Relaxed crystal structures

Ca2Rh3ZnP4 (P-4m2), relaxed in r2SCAN:
{"group": "P-4m2", "cell": {"a": 3.981, "c": 9.959}, "sites": [["Zn", "1a", 0, 0, 0], ["Rh", "1b", 0.5, 0.5, 0], ["Rh", "1c", 0.5, 0.5, 0.5], ["Rh", "1d", 0, 0, 0.5], ["P", "2g", 0, 0.5, 0.1427], ["P", "2g", 0, 0.5, 0.3686], ["Ca", "2g", 0, 0.5, 0.7488]]}

KRh4Zn2P2 (P4/mmm), relaxed in r2SCAN:
{"group": "P4/mmm", "cell": {"a": 4.009, "c": 9.549}, "sites": [["Zn", "1a", 0, 0, 0], ["Zn", "1c", 0.5, 0.5, 0], ["Rh", "4i", 0, 0.5, 0.1816], ["P", "2g", 0, 0, 0.2952], ["K", "1d", 0.5, 0.5, 0.5]]}

KRh2ZnP (P4/nmm), relaxed in r2SCAN:
{"group": "P4/nmm", "origin": 2, "cell": {"a": 4.027, "c": 13.724}, "sites": [["Zn", "2c", 0.25, 0.25, 0.9902], ["Rh", "4f", 0.75, 0.25, 0.1265], ["P", "2c", 0.25, 0.25, 0.2062], ["K", "2c", 0.25, 0.25, 0.6717]]}

KRh4Zn2P2 (I4/mmm), relaxed in r2SCAN:
{"group": "I4/mmm", "cell": {"a": 4.026, "c": 18.903}, "sites": [["K", "2a", 0, 0, 0], ["P", "4e", 0, 0, 0.3975], ["Rh", "8g", 0, 0.5, 0.1587], ["Zn", "4e", 0, 0, 0.243]]}

KRh5ZnP2 (P4/mmm), relaxed in r2SCAN:
{"group": "P4/mmm", "cell": {"a": 3.995, "c": 9.578}, "sites": [["Rh", "1a", 0, 0, 0], ["Zn", "1c", 0.5, 0.5, 0], ["Rh", "4i", 0, 0.5, 0.19], ["P", "2g", 0, 0, 0.3027], ["K", "1d", 0.5, 0.5, 0.5]]}

Li2RuZnP2 (P4/nmm), relaxed in r2SCAN:
{"group": "P4/nmm", "origin": 2, "cell": {"a": 3.938, "c": 12.121}, "sites": [["Ru", "2a", 0.75, 0.25, 0], ["Zn", "2b", 0.75, 0.25, 0.5], ["P", "2c", 0.25, 0.25, 0.1015], ["P", "2c", 0.25, 0.25, 0.6225], ["Li", "2c", 0.25, 0.25, 0.3141], ["Li", "2c", 0.25, 0.25, 0.8307]]}

Li3Ru2ZnP3 (P4/nmm), relaxed in r2SCAN:
{"group": "P4/nmm", "origin": 2, "cell": {"a": 3.949, "c": 17.945}, "sites": [["Zn", "2a", 0.75, 0.25, 0], ["Ru", "4f", 0.75, 0.25, 0.337], ["P", "2c", 0.25, 0.25, 0.0826], ["P", "2c", 0.25, 0.25, 0.7309], ["P", "2c", 0.25, 0.25, 0.4051], ["Li", "2c", 0.25, 0.25, 0.8746], ["Li", "2c", 0.25, 0.25, 0.2231], ["Li", "2c", 0.25, 0.25, 0.5488]]}

Li3Ru2ZnP3 (P4/nmm), no spin, relaxed in r2SCAN:
{"group": "P4/nmm", "origin": 2, "cell": {"a": 4.007, "c": 17.299}, "sites": [["Zn", "2a", 0.75, 0.25, 0], ["Ru", "4f", 0.75, 0.25, 0.3326], ["P", "2c", 0.25, 0.25, 0.082], ["P", "2c", 0.25, 0.25, 0.7342], ["P", "2c", 0.25, 0.25, 0.4011], ["Li", "4f", 0.75, 0.25, 0.1719], ["Li", "2c", 0.25, 0.25, 0.5499]]}

LiRu2ZnP2 (P4mm), relaxed in r2SCAN:
{"group": "P4mm", "cell": {"a": 3.992, "c": 5.511}, "sites": [["Ru", "2c", 0.5, 0, 0], ["P", "1a", 0, 0, 0.2146], ["P", "1b", 0.5, 0.5, 0.7693], ["Zn", "1b", 0.5, 0.5, 0.3402], ["Li", "1a", 0, 0, 0.6576]]}

LiRu4ZnP4 (P4/mmm), relaxed in r2SCAN:
{"group": "P4/mmm", "cell": {"a": 4.046, "c": 8.877}, "sites": [["Li", "1a", 0, 0, 0], ["Ru", "4i", 0, 0.5, 0.2605], ["Zn", "1d", 0.5, 0.5, 0.5], ["P", "2g", 0, 0, 0.3778], ["P", "2h", 0.5, 0.5, 0.128]]}

Li3Ru6Zn2P6 (I4/mmm), relaxed in r2SCAN:
{"group": "I4/mmm", "cell": {"a": 4, "c": 31.17}, "sites": [["Li", "2a", 0, 0, 0], ["Li", "4e", 0, 0, 0.1899], ["Ru", "8g", 0, 0.5, 0.0744], ["Ru", "4d", 0, 0.5, 0.25], ["Zn", "4e", 0, 0, 0.3648], ["P", "4e", 0, 0, 0.4637], ["P", "4e", 0, 0, 0.1123], ["P", "4e", 0, 0, 0.2883]]}

LiRu4ZnP4 (I4mm), relaxed in r2SCAN:
{"group": "I4mm", "cell": {"a": 3.996, "c": 19.947}, "sites": [["P", "2a", 0, 0, 0.0552], ["Ru", "4b", 0, 0.5, 0.1142], ["P", "2a", 0, 0, 0.6723], ["Zn", "2a", 0, 0, 0.2098], ["Li", "2a", 0, 0, 0.7931], ["P", "2a", 0, 0, 0.3289], ["Ru", "4b", 0, 0.5, 0.3881], ["P", "2a", 0, 0, 0.9437]]}

LiRu4ZnP4 (Cmmm), relaxed in r2SCAN:
{"group": "Cmmm", "cell": {"a": 5.737, "b": 8.826, "c": 5.729}, "sites": [["Li", "2a", 0, 0, 0], ["Zn", "2c", 0.5, 0, 0.5], ["P", "4i", 0, 0.373, 0], ["P", "4j", 0, 0.1247, 0.5], ["Ru", "8m", 0.25, 0.25, 0.2523]]}

Li3Ru6Zn2P6 (I4mm), relaxed in r2SCAN:
{"group": "I4mm", "cell": {"a": 3.999, "c": 31.161}, "sites": [["Li", "2a", 0, 0, 0], ["Li", "2a", 0, 0, 0.19], ["Li", "2a", 0, 0, 0.3659], ["Ru", "4b", 0, 0.5, 0.0735], ["Ru", "4b", 0, 0.5, 0.2506], ["Ru", "4b", 0, 0.5, 0.4263], ["Zn", "2a", 0, 0, 0.6339], ["Zn", "2a", 0, 0, 0.8112], ["P", "2a", 0, 0, 0.5353], ["P", "2a", 0, 0, 0.1115], ["P", "2a", 0, 0, 0.7099], ["P", "2a", 0, 0, 0.2882], ["P", "2a", 0, 0, 0.8876], ["P", "2a", 0, 0, 0.4623]]}

RuZnP (P4/nmm), relaxed in r2SCAN:
{"group": "P4/nmm", "origin": 2, "cell": {"a": 4.034, "c": 5.379}, "sites": [["Ru", "2a", 0.75, 0.25, 0], ["P", "2c", 0.25, 0.25, 0.2342], ["Zn", "2c", 0.25, 0.25, 0.6688]]}
